Relaxed crystal structures

Hf2MnFe4Pt (Fd-3m), relaxed in r2SCAN:
{"group": "Fd-3m", "origin": 2, "cell": {"a": 12.384}, "sites": [["Hf", "32e", 0.2493, 0.2493, 0.2493], ["Mn", "16c", 0, 0, 0], ["Fe", "16d", 0.5, 0.5, 0.5], ["Fe", "48f", 0.3805, 0.125, 0.125], ["Pt", "8a", 0.125, 0.125, 0.125], ["Pt", "8b", 0.375, 0.375, 0.375]]}

Hf2MnFe4Ir (Fd-3m), relaxed in r2SCAN:
{"group": "Fd-3m", "origin": 2, "cell": {"a": 12.302}, "sites": [["Hf", "32e", 0.2492, 0.2492, 0.2492], ["Mn", "16c", 0, 0, 0], ["Fe", "16d", 0.5, 0.5, 0.5], ["Fe", "48f", 0.3796, 0.125, 0.125], ["Ir", "8a", 0.125, 0.125, 0.125], ["Ir", "8b", 0.375, 0.375, 0.375]]}

Hf2MnCo4Sn (Fd-3m), relaxed in r2SCAN:
{"group": "Fd-3m", "origin": 2, "cell": {"a": 12.271}, "sites": [["Hf", "32e", 0.2479, 0.2479, 0.2479], ["Mn", "16c", 0, 0, 0], ["Sn", "16d", 0.5, 0.5, 0.5], ["Co", "48f", 0.3697, 0.125, 0.125], ["Co", "8a", 0.125, 0.125, 0.125], ["Co", "8b", 0.375, 0.375, 0.375]]}
